Relaxed surfaces of Gd2Ni2O7 (Fd-3m)

Miller indices refer to the conventional cell with roughly a = 9.9 Å. A slab's termination, or an adsorbate's site, needn't be the most stable one. Unless it was free, the lattice is the bulk crystal's, which may come from another functional.

A (110) slab (12 Gd, 12 Ni and 42 O atoms, net moment 2 μB), relaxed in r2SCAN:
66
Lattice="7.0048 0 0 0 9.9063 0 0 0 25.8872" pbc="T T F"
O 5.418 9.496 6.17
O 5.604 8.366 6.577
Gd 5.28 1.797 7.759
O 0.287 1.025 8.016
O 3.269 1.006 7.993
Ni 1.789 1.978 8.278
O 5.275 3.592 8.993
O 1.775 6.172 9.273
O 1.779 3.308 9.471
O 1.772 9.193 9.503
Ni 0.073 0.001 9.605
O 5.275 0.644 9.571
O 5.278 6.569 9.553
Ni 3.475 9.904 9.6
Gd 3.56 5.072 9.658
Gd 6.996 5.07 9.654
O 3.192 1.39 10.947
O 3.841 8.666 10.946
O 6.713 8.668 10.947
O 0.359 1.39 10.95
Gd 1.775 7.518 11.096
Gd 5.276 2.539 11.191
Ni 1.776 2.585 11.291
Ni 5.277 7.431 11.269
O 0.336 3.814 11.566
O 3.218 3.813 11.572
O 3.842 6.245 11.604
O 6.716 6.246 11.599
Gd 0.029 0.041 12.988
Gd 3.522 0.038 12.978
O 5.275 1.368 12.993
O 1.784 1.787 12.985
O 5.28 4.265 12.981
Ni 0.029 5.019 12.977
Ni 3.527 5.017 12.986
O 1.777 5.754 12.984
O 5.276 8.254 12.985
O 1.775 8.66 12.986
O 0.335 3.807 14.382
O 3.223 3.803 14.399
O 3.837 6.252 14.365
O 6.719 6.25 14.356
Ni 1.769 2.585 14.677
Ni 5.28 7.429 14.7
Gd 5.273 2.538 14.8
Gd 1.777 7.532 14.885
O 3.18 1.343 15.038
O 0.359 1.395 15.017
O 3.852 8.684 15.036
O 6.713 8.672 15.027
Gd 3.564 5.074 16.319
Gd 6.999 5.077 16.308
Ni 0.071 0.018 16.369
Ni 3.497 0.014 16.405
O 5.285 0.698 16.368
O 5.285 6.552 16.393
O 1.746 3.361 16.468
O 1.765 9.212 16.47
O 1.78 6.181 16.69
O 5.29 3.588 16.994
Ni 1.684 2.049 17.66
O 3.989 8.637 17.793
O 3.219 1.19 17.855
O 0.272 1.016 17.985
Gd 5.265 1.777 18.242
O 4.771 9.085 18.677

A (110) slab (12 Gd, 12 Ni and 42 O atoms, net moment 1.3 μB), relaxed in r2SCAN with the first 22 atoms held:
66
Lattice="7.0048 0 0 0 9.9063 0 0 0 24.474" pbc="T T F"
Gd 0 0 11.192
Gd 3.502 0 11.192
O 5.254 1.238 11.192
O 1.751 1.716 11.192
O 5.254 4.193 11.192
Ni 0 4.953 11.192
Ni 3.502 4.953 11.192
O 1.751 5.713 11.192
O 5.254 8.19 11.192
O 1.751 8.668 11.192
O 0.338 3.715 12.606
O 3.164 3.715 12.606
O 3.84 6.191 12.606
O 6.667 6.191 12.606
Ni 1.751 2.477 12.944
Gd 5.254 2.477 12.944
Gd 1.751 7.43 12.944
Ni 5.254 7.43 12.944
O 0.338 1.238 13.282
O 3.164 1.238 13.282
O 3.84 8.668 13.282
O 6.667 8.668 13.282
O 5.251 3.69 7.465
O 1.753 6.215 7.467
O 5.247 0.51 7.683
O 1.752 9.394 7.684
O 1.777 3.352 7.8
Gd 3.501 4.951 7.819
Gd 7.003 4.954 7.823
O 5.224 6.554 7.801
Ni 7.002 -0.001 7.976
Ni 3.5 9.905 7.979
O 0.328 1.362 9.148
O 6.676 8.543 9.147
O 3.175 1.357 9.157
O 3.829 8.55 9.16
Gd 5.255 2.446 9.256
Gd 1.753 7.459 9.258
Ni 1.755 2.583 9.485
Ni 5.25 7.323 9.486
O 0.31 3.74 9.806
O 3.199 3.739 9.809
O 3.805 6.166 9.81
O 6.694 6.167 9.806
O 1.735 3.303 14.622
O 5.275 6.618 14.64
Ni 6.993 0.032 14.658
O 5.239 0.761 14.674
O 1.732 9.17 14.662
Ni 3.488 9.895 14.667
O 5.265 3.612 14.872
Gd 3.488 4.929 14.876
O 1.767 6.342 14.914
Gd 0.012 4.959 15.027
O 0.368 1.219 16.023
O 3.112 1.176 16.038
O 3.866 8.685 16.041
O 6.589 8.79 16.049
Ni 1.761 2.425 16.173
Ni 5.311 7.525 16.191
Gd 5.211 2.184 16.469
Gd 1.616 7.807 16.474
O 3.185 3.512 16.696
O 3.858 6.535 16.727
O 0.353 3.473 16.76
O 6.699 6.471 16.773

A (111) slab (8 Gd, 8 Ni and 28 O atoms), relaxed in r2SCAN with the first 19 atoms held:
44
Lattice="7.0048 0 0 -3.5024 6.0663 0 0 0 25.3889" pbc="T T F"
O 1.751 0.621 11.102
O -0.338 4.239 11.102
O 3.84 4.239 11.102
Ni 0 0 11.541
Ni 3.502 0 11.541
Ni -1.751 3.033 11.541
Gd 1.751 3.033 11.541
O -0.338 1.827 11.98
O 3.84 1.827 11.98
O 1.751 5.446 11.98
O -1.751 3.423 13.409
O -3.164 5.871 13.409
O -0.338 5.871 13.409
O 1.751 3.033 13.685
Gd 0 2.022 14.4
Gd 3.502 2.022 14.4
Ni -1.751 5.055 14.4
Gd 1.751 5.055 14.4
O 5.254 1.011 15.115
O -1.748 5.053 7.756
O -0.303 1.827 7.866
O 3.907 1.789 7.884
O 1.769 5.416 7.866
Gd -0.031 4.062 8.628
Gd 1.682 0.941 8.676
Gd 3.528 4.139 8.676
Ni 5.302 0.983 8.802
O 1.795 3.008 9.347
O 3.818 0.19 9.725
O 6.698 0.177 9.731
O 5.247 2.665 9.725
O 1.75 0.624 15.309
O -0.337 4.239 15.31
O 3.837 4.239 15.309
O 0.301 2.198 16.899
O 3.197 2.198 16.902
O 1.749 4.706 16.899
Ni 1.748 0.921 17.121
Ni -0.081 4.091 17.119
Ni 3.579 4.091 17.121
Gd 5.251 1.013 17.356
O -1.752 3.466 17.597
O -3.129 5.851 17.603
O -0.376 5.851 17.597

A (331) slab (20 Gd, 20 Ni and 70 O atoms, net moment 2 μB), relaxed in r2SCAN with the first 42 atoms held:
110
Lattice="7.0048 0 0 3.5024 15.2666 0 0 0 26.6137" pbc="T T F"
O 1.751 6.365 11.318
Ni 3.502 5.625 11.493
Ni 7.005 5.625 11.493
Gd 5.254 13.258 11.493
Ni 8.756 13.258 11.493
O 5.254 4.885 11.667
O 3.164 12.13 12.106
O 7.343 12.13 12.106
O 1.751 2.474 12.235
O 5.254 2.009 12.345
Gd 3.502 0.804 12.629
Gd 7.005 0.804 12.629
O 3.84 7.154 12.584
O 6.667 7.154 12.584
Ni 5.254 8.437 12.629
Gd 8.756 8.437 12.629
O 3.84 9.72 12.674
O 6.667 9.72 12.674
O 5.254 14.865 12.913
O 8.756 14.4 13.023
O 3.164 4.744 13.152
O 7.343 4.744 13.152
O 5.254 11.989 13.591
Ni 1.751 3.616 13.765
Gd 5.254 3.616 13.765
Ni 3.502 11.249 13.765
Ni 7.005 11.249 13.765
O 8.756 10.509 13.94
O 3.164 2.488 14.378
O 7.343 2.488 14.378
O 5.254 8.099 14.508
O 1.751 7.633 14.618
O 3.84 0.078 14.947
O 6.667 0.078 14.947
Gd 3.502 6.428 14.902
Gd 7.005 6.428 14.902
O 3.164 12.779 14.857
O 7.343 12.779 14.857
Gd 5.254 14.061 14.902
Ni 8.756 14.061 14.902
O 5.254 5.223 15.186
O 1.751 4.758 15.295
O 1.764 6.019 7.563
O 5.291 6.487 7.888
O 7.335 11.5 8.004
O 3.16 11.605 8.013
Gd 5.396 12.811 7.971
O 5.267 3.614 8.164
Gd 7.085 4.797 8.245
O 7.4 13.936 8.189
O 10.145 13.855 8.222
Gd 3.445 4.806 8.254
Ni 8.698 12.671 8.305
O 1.751 3.254 8.541
O 3.834 8.699 8.717
O 6.675 8.671 8.7
Gd 1.761 7.634 9.058
O 5.276 0.673 9.159
Ni 5.26 7.621 9.334
O 5.274 14.643 9.315
Ni 3.584 0.02 9.356
Ni 10.465 15.24 9.358
O 5.248 11.806 9.838
O 3.81 6.465 9.875
O 6.699 6.458 9.869
O 8.75 12.136 10.02
Gd 6.975 10.407 10.11
Gd 5.265 2.763 10.212
Gd 3.56 10.392 10.216
O 3.192 1.572 10.337
O 7.339 1.551 10.326
Ni 1.756 2.863 10.372
O 3.188 4.089 10.445
O 7.326 4.086 10.444
O 8.758 9.264 10.586
O 5.266 8.808 10.789
O 7.333 14.347 10.948
O 10.187 14.344 10.955
O 3.812 10.393 15.394
O 6.688 10.415 15.406
O 5.267 2.356 15.86
Ni 3.521 1.62 15.995
Ni 7.013 1.585 16.022
Ni 5.255 9.35 15.978
O 1.771 0.878 16.172
Gd 8.728 9.278 16.191
O 3.818 8.228 16.586
O 6.675 8.216 16.582
O 8.741 13.675 16.697
Ni 1.749 4.239 16.988
O 7.393 3.047 17.1
O 3.126 3.072 17.075
Gd 3.52 11.992 17.122
O 5.208 13.473 17.055
Gd 6.995 12.066 17.249
Gd 5.253 4.271 17.254
O 3.194 5.429 17.262
O 7.307 5.421 17.265
O 5.26 10.552 17.459
O 6.65 0.686 17.635
O 3.927 0.799 17.605
O 8.755 10.887 17.656
Ni 3.499 7.085 17.961
Ni 7 7.079 17.964
Ni 8.7 14.854 18.032
O 8.751 7.65 18.144
Gd 5.415 15.215 18.245
O 5.249 6.548 18.356
O 7.29 13.926 18.792
O 10.105 13.964 18.794

A (311) slab (16 Gd, 16 Ni and 56 O atoms, net moment 1.4 μB), relaxed in r2SCAN with the first 31 atoms held:
88
Lattice="7.0048 0 0 -3.5024 11.6162 0 0 0 27.0131" pbc="T T F"
O 1.751 11.292 11.424
O -0.338 5.586 12
O 3.84 5.586 12
Gd 0 3.168 12.229
Gd 3.502 3.168 12.229
Ni -1.751 8.976 12.229
Gd 1.751 8.976 12.229
O 0.338 0.75 12.459
O 3.164 0.75 12.459
O 1.751 6.66 13.035
O -0.338 8.142 13.205
O 3.84 8.142 13.205
O 5.254 2.64 13.349
Ni 1.751 0.528 13.723
Gd 5.254 0.528 13.723
Ni 0 6.336 13.723
Ni 3.502 6.336 13.723
O -1.751 10.236 13.664
O 1.751 2.436 13.782
O 1.751 10.032 14.096
O 0.338 4.53 14.24
O 3.164 4.53 14.24
O -1.751 6.012 14.41
O 0.338 0.306 14.987
O 3.164 0.306 14.987
Ni 1.751 3.696 15.216
Gd 5.254 3.696 15.216
Gd 0 9.504 15.216
Gd 3.502 9.504 15.216
O 0.338 7.086 15.445
O 3.164 7.086 15.445
O 5.255 0.921 7.796
O -1.75 9.135 7.838
O 1.752 9.075 7.879
Gd -1.752 11.151 7.902
O -0.272 3.007 7.999
O 3.774 3.003 7.998
Ni 1.751 10.882 8.165
O 1.751 4.771 8.603
Ni -0.197 4.601 8.733
Ni 3.698 4.6 8.736
Ni 5.252 2.281 8.974
O 0.146 10.871 8.988
O 3.356 10.871 8.989
Gd 1.754 2.537 9.167
Gd -0.035 8.508 9.199
Gd 3.54 8.505 9.201
O -0.338 6.197 9.492
O 3.84 6.199 9.496
O 5.253 4.121 9.653
O 1.751 0.34 10.053
O -0.378 1.796 10.213
O 3.881 1.796 10.215
O 1.751 7.938 10.333
Ni 0.022 0.009 10.773
Ni 3.48 0.008 10.774
Gd 1.752 5.832 10.775
Ni -1.752 6.006 10.803
O -1.748 7.88 10.786
O 1.752 3.591 11.024
O -0.332 9.824 11.257
O 3.834 9.823 11.257
O 5.239 1.395 15.865
O 0.3 2.822 16.122
O 3.18 2.926 16.208
Ni -0.072 1.055 16.608
Ni 3.549 1.13 16.645
Gd -1.858 6.827 16.619
O -1.755 9.08 16.615
O 1.639 4.902 16.664
Ni 1.809 6.825 16.67
O 1.753 8.733 16.741
O 3.152 10.916 17.089
O 0.35 10.993 17.149
O 5.437 4.739 17.325
O 1.688 0.952 17.451
O 3.246 6.543 17.843
O 4.55 1.967 18.193
Gd 0.113 3.573 18.237
Gd 3.308 4.312 18.15
Ni 1.793 10.178 18.194
O 5.867 1.531 18.345
O 0.766 6.64 18.292
Gd -1.772 10.512 18.269
O -0.305 7.303 18.48
O 0.421 9.91 19.203
O 3.134 9.873 19.244
O 1.75 3.799 19.439
